Relaxed surfaces of SrHf3N4 (P63/mmc)

Miller indices refer to the conventional cell with roughly a = 3.3 Å, c = 22.4 Å. A slab's termination, or an adsorbate's site, needn't be the most stable one. Unless it was free, the lattice is the bulk crystal's, which may come from another functional.

A (0001) slab (12 Hf, 16 N and 4 Sr atoms), relaxed in RPBE:
32
Lattice="3.2945 0 0 0 5.7063 0 0 0 37.9256" pbc="T T F"
Sr 1.647 1.083 7.796
N 0 0.051 9.514
N 1.647 2.796 9.645
Hf 1.647 4.716 10.551
Hf 0 1.917 10.69
N 1.647 0.915 12.043
N 0 3.823 12.012
Hf 0 5.691 13.332
Hf 1.647 2.852 13.35
N 0 1.892 14.638
N 1.647 4.748 14.638
Hf 1.647 0.944 15.983
Hf 0 3.794 15.988
N 1.647 2.843 17.14
N 0 5.695 17.141
Sr 0 1.892 18.964
Sr 1.647 4.745 18.961
N 1.647 2.842 20.785
N 0 5.696 20.786
Hf 1.647 0.941 21.938
Hf 0 3.797 21.943
N 0 1.895 23.288
N 1.647 4.745 23.288
Hf 1.647 2.838 24.594
Hf 0 5.705 24.575
N 1.647 0.97 25.914
N 0 3.768 25.883
Hf 1.647 4.77 27.235
Hf 0 1.863 27.375
N 0 5.649 28.281
N 1.647 2.904 28.412
Sr 0 3.936 30.13

A (0001) slab with O added as an adsorbate (24 Hf, 32 N, 1 O and 8 Sr atoms), relaxed in RPBE with the first 54 atoms held:
65
Lattice="3.2945 5.7063 0 -3.2945 5.7063 0 0 0 37.9256" pbc="T T F"
Sr -1.647 6.79 6.546
Sr 1.647 6.79 6.546
N 0 0.051 8.264
N 0 5.757 8.264
N -1.647 8.503 8.395
N 1.647 8.503 8.395
Hf -1.647 4.716 9.301
Hf 1.647 4.716 9.301
Hf 0 1.917 9.44
Hf 0 7.623 9.44
N 0 3.823 10.762
N -1.647 6.621 10.793
N 1.647 6.621 10.793
N 0 9.529 10.762
Hf 0 5.691 12.082
Hf -1.647 8.558 12.1
Hf 1.647 8.558 12.1
Hf 0 11.397 12.082
N 0 1.892 13.388
N -1.647 4.748 13.388
N 1.647 4.748 13.388
N 0 7.598 13.388
Hf 0 3.794 14.738
Hf -1.647 6.65 14.733
Hf 1.647 6.65 14.733
Hf 0 9.501 14.738
N 0 5.695 15.891
N -1.647 8.549 15.89
N 1.647 8.549 15.89
N 0 11.401 15.891
Sr 0 1.892 17.714
Sr -1.647 4.745 17.711
Sr 1.647 4.745 17.711
Sr 0 7.598 17.714
N 0 5.696 19.536
N -1.647 8.548 19.535
N 1.647 8.548 19.535
N 0 11.402 19.536
Hf 0 3.797 20.693
Hf -1.647 6.648 20.688
Hf 1.647 6.648 20.688
Hf 0 9.503 20.693
N 0 1.895 22.038
N -1.647 4.745 22.038
N 1.647 4.745 22.038
N 0 7.601 22.038
Hf 0 5.705 23.325
Hf -1.647 8.544 23.344
Hf 1.647 8.544 23.344
Hf 0 11.411 23.325
N 0 3.768 24.633
N 0 9.474 24.633
N -1.647 6.676 24.664
N 1.647 6.676 24.664
Hf -1.646 4.767 26.041
Hf 1.647 4.759 26.022
Hf 0 1.876 26.152
Hf 0.002 7.583 26.166
N 0.006 5.657 27.031
N -0.005 11.369 27.025
N -1.646 2.899 27.128
N 1.648 2.872 27.097
Sr -0.004 3.943 29.045
Sr -0.038 9.73 29.06
O -1.663 4.136 30.382

A (0001) slab with O added as an adsorbate (24 Hf, 32 N, 1 O and 8 Sr atoms), relaxed in RPBE with the first 54 atoms held:
65
Lattice="3.2945 5.7063 0 -3.2945 5.7063 0 0 0 37.9256" pbc="T T F"
Sr -1.647 6.79 6.546
Sr 1.647 6.79 6.546
N 0 0.051 8.264
N 0 5.757 8.264
N -1.647 8.503 8.395
N 1.647 8.503 8.395
Hf -1.647 4.716 9.301
Hf 1.647 4.716 9.301
Hf 0 1.917 9.44
Hf 0 7.623 9.44
N 0 3.823 10.762
N -1.647 6.621 10.793
N 1.647 6.621 10.793
N 0 9.529 10.762
Hf 0 5.691 12.082
Hf -1.647 8.558 12.1
Hf 1.647 8.558 12.1
Hf 0 11.397 12.082
N 0 1.892 13.388
N -1.647 4.748 13.388
N 1.647 4.748 13.388
N 0 7.598 13.388
Hf 0 3.794 14.738
Hf -1.647 6.65 14.733
Hf 1.647 6.65 14.733
Hf 0 9.501 14.738
N 0 5.695 15.891
N -1.647 8.549 15.89
N 1.647 8.549 15.89
N 0 11.401 15.891
Sr 0 1.892 17.714
Sr -1.647 4.745 17.711
Sr 1.647 4.745 17.711
Sr 0 7.598 17.714
N 0 5.696 19.536
N -1.647 8.548 19.535
N 1.647 8.548 19.535
N 0 11.402 19.536
Hf 0 3.797 20.693
Hf -1.647 6.648 20.688
Hf 1.647 6.648 20.688
Hf 0 9.503 20.693
N 0 1.895 22.038
N -1.647 4.745 22.038
N 1.647 4.745 22.038
N 0 7.601 22.038
Hf 0 5.705 23.325
Hf -1.647 8.544 23.344
Hf 1.647 8.544 23.344
Hf 0 11.411 23.325
N 0 3.768 24.633
N 0 9.474 24.633
N -1.647 6.676 24.664
N 1.647 6.676 24.664
Hf 1.603 4.761 26.045
Hf -0.003 7.557 26.04
Hf -1.709 4.759 26.095
N -1.597 8.571 26.982
N -0.033 5.669 27.066
N 1.489 8.645 27.263
N -0.036 11.24 27.295
Hf -0.02 1.931 27.65
Sr -0.469 9.181 29.007
O 0.414 2.689 29.446
Sr -0.509 4.878 29.373

A (0001) slab with O added as an adsorbate (24 Hf, 32 N, 1 O and 8 Sr atoms), relaxed in RPBE with the first 54 atoms held:
65
Lattice="3.2945 5.7063 0 -3.2945 5.7063 0 0 0 37.9256" pbc="T T F"
Sr -1.647 6.79 6.546
Sr 1.647 6.79 6.546
N 0 0.051 8.264
N 0 5.757 8.264
N -1.647 8.503 8.395
N 1.647 8.503 8.395
Hf -1.647 4.716 9.301
Hf 1.647 4.716 9.301
Hf 0 1.917 9.44
Hf 0 7.623 9.44
N 0 3.823 10.762
N -1.647 6.621 10.793
N 1.647 6.621 10.793
N 0 9.529 10.762
Hf 0 5.691 12.082
Hf -1.647 8.558 12.1
Hf 1.647 8.558 12.1
Hf 0 11.397 12.082
N 0 1.892 13.388
N -1.647 4.748 13.388
N 1.647 4.748 13.388
N 0 7.598 13.388
Hf 0 3.794 14.738
Hf -1.647 6.65 14.733
Hf 1.647 6.65 14.733
Hf 0 9.501 14.738
N 0 5.695 15.891
N -1.647 8.549 15.89
N 1.647 8.549 15.89
N 0 11.401 15.891
Sr 0 1.892 17.714
Sr -1.647 4.745 17.711
Sr 1.647 4.745 17.711
Sr 0 7.598 17.714
N 0 5.696 19.536
N -1.647 8.548 19.535
N 1.647 8.548 19.535
N 0 11.402 19.536
Hf 0 3.797 20.693
Hf -1.647 6.648 20.688
Hf 1.647 6.648 20.688
Hf 0 9.503 20.693
N 0 1.895 22.038
N -1.647 4.745 22.038
N 1.647 4.745 22.038
N 0 7.601 22.038
Hf 0 5.705 23.325
Hf -1.647 8.544 23.344
Hf 1.647 8.544 23.344
Hf 0 11.411 23.325
N 0 3.768 24.633
N 0 9.474 24.633
N -1.647 6.676 24.664
N 1.647 6.676 24.664
Hf 0 7.551 26.025
Hf -1.652 4.755 26.081
Hf 1.652 4.755 26.081
N 0 5.671 27.063
N -1.53 8.605 27.126
N 1.53 8.605 27.126
N 0 11.238 27.29
Hf 0 1.942 27.672
Sr 0 9.233 28.949
O 0 2.651 29.505
Sr 0 4.984 29.461

A (0001) slab (24 Hf, 32 N and 8 Sr atoms), relaxed in RPBE with the first 54 atoms held:
64
Lattice="3.2945 5.7063 0 -3.2945 5.7063 0 0 0 37.9256" pbc="T T F"
Sr -1.647 6.79 6.546
Sr 1.647 6.79 6.546
N 0 0.051 8.264
N 0 5.757 8.264
N -1.647 8.503 8.395
N 1.647 8.503 8.395
Hf -1.647 4.716 9.301
Hf 1.647 4.716 9.301
Hf 0 1.917 9.44
Hf 0 7.623 9.44
N 0 3.823 10.762
N -1.647 6.621 10.793
N 1.647 6.621 10.793
N 0 9.529 10.762
Hf 0 5.691 12.082
Hf -1.647 8.558 12.1
Hf 1.647 8.558 12.1
Hf 0 11.397 12.082
N 0 1.892 13.388
N -1.647 4.748 13.388
N 1.647 4.748 13.388
N 0 7.598 13.388
Hf 0 3.794 14.738
Hf -1.647 6.65 14.733
Hf 1.647 6.65 14.733
Hf 0 9.501 14.738
N 0 5.695 15.891
N -1.647 8.549 15.89
N 1.647 8.549 15.89
N 0 11.401 15.891
Sr 0 1.892 17.714
Sr -1.647 4.745 17.711
Sr 1.647 4.745 17.711
Sr 0 7.598 17.714
N 0 5.696 19.536
N -1.647 8.548 19.535
N 1.647 8.548 19.535
N 0 11.402 19.536
Hf 0 3.797 20.693
Hf -1.647 6.648 20.688
Hf 1.647 6.648 20.688
Hf 0 9.503 20.693
N 0 1.895 22.038
N -1.647 4.745 22.038
N 1.647 4.745 22.038
N 0 7.601 22.038
Hf 0 5.705 23.325
Hf -1.647 8.544 23.344
Hf 1.647 8.544 23.344
Hf 0 11.411 23.325
N 0 3.768 24.633
N 0 9.474 24.633
N -1.647 6.676 24.664
N 1.647 6.676 24.664
Hf -1.635 4.751 26.025
Hf 1.632 4.752 26.025
Hf 0 7.577 26.029
N 0 5.688 27.024
N -1.544 8.615 27.188
N 1.543 8.615 27.19
N -0.001 11.276 27.176
Hf -0.001 1.89 27.519
Sr -0.003 9.499 28.962
Sr -0.003 5.684 29.403
